Relaxed structures: In0.875Ga0.125As/In0.3125Al0.6875Sb on InAs(001)

Each layer is strained to the substrate's lattice, and an alloy is one quasirandom cell.

A superlattice of the two layers (Al15As24Ga3In30Sb24), relaxed in r2SCAN:
96
Lattice="8.6069 0 0 0 8.6069 0 0 0 37.292" pbc="T T T"
In 0.021 4.315 0.742
In 0.023 8.59 0.689
In 4.282 8.592 0.735
Ga 4.283 4.31 0.752
As 6.36 4.3 2.131
As 6.468 0.002 2.193
As 2.248 4.306 2.19
As 2.14 8.606 2.253
In 6.441 2.165 3.694
In 2.165 6.441 3.73
In 6.44 6.44 3.681
In 2.165 2.167 3.753
As 8.579 2.158 5.238
As 8.591 6.444 5.2
As 4.317 6.457 5.225
As 4.33 2.148 5.263
In 8.577 4.322 6.742
In 8.574 8.584 6.749
In 4.331 4.323 6.751
In 4.328 8.586 6.757
As 2.155 -0.001 8.23
As 2.146 4.303 8.208
As 6.458 4.399 8.305
As 6.442 8.501 8.329
In 2.167 2.164 9.727
In 6.442 2.159 9.724
In 2.161 6.442 9.726
Ga 6.437 6.434 9.728
As 8.501 6.467 11.112
As 8.604 2.134 11.202
As 4.4 6.365 11.173
As 4.309 2.243 11.258
Ga 4.333 4.322 12.612
In 8.579 4.324 12.637
In 4.331 8.587 12.641
In 8.574 8.581 12.694
As 2.262 4.323 13.99
As 6.345 4.307 14.067
As 2.175 8.596 14.139
As 6.426 0 14.219
In 2.2 2.204 15.576
In 2.2 6.41 15.591
In 6.406 2.202 15.656
In 6.403 6.408 15.66
As 0.025 2.185 17.071
As 0.027 6.424 17.064
As 4.275 2.258 17.221
As 4.269 6.354 17.217
In 0.042 8.603 18.547
In 0.037 4.31 18.625
Al 4.267 4.311 18.61
In 4.266 8.605 18.628
Sb 6.367 4.378 20.204
Sb 2.241 4.302 20.33
Sb 6.482 8.539 20.269
Sb 2.129 0.009 20.395
Al 6.449 6.44 21.84
Al 2.16 2.173 21.911
In 6.451 2.174 21.885
Al 2.159 6.442 21.899
Sb 8.582 6.444 23.424
Sb 4.331 6.458 23.433
Sb 0.077 2.162 23.54
Sb 4.23 2.153 23.549
Al 4.318 4.338 25.033
Al 8.595 4.336 25.036
Al 4.317 8.576 25.031
Al 8.595 8.574 25.031
Sb 2.153 4.401 26.541
Sb 2.161 8.513 26.549
Sb 6.446 0.001 26.62
Sb 6.457 4.306 26.613
In 2.166 2.158 28.181
Al 6.442 2.159 28.187
Al 2.167 6.451 28.18
Al 6.445 6.451 28.182
Sb 4.296 6.377 29.743
Sb 0.013 6.472 29.688
Sb 8.522 2.132 29.796
Sb 4.389 2.232 29.849
Al 4.303 4.341 31.434
In 4.301 8.573 31.449
In 0.01 4.339 31.457
In 0.012 8.566 31.517
Sb 2.249 4.311 33.111
Sb 6.365 4.416 33.066
Sb 6.428 8.498 33.207
Sb 2.19 0.001 33.252
Al 2.201 2.2 34.728
In 6.415 2.198 34.735
Al 2.195 6.414 34.738
Al 6.411 6.407 34.788
Sb 0.013 6.425 36.231
Sb 0.093 2.175 36.289
Sb 4.218 2.246 36.427
Sb 4.287 6.353 36.374
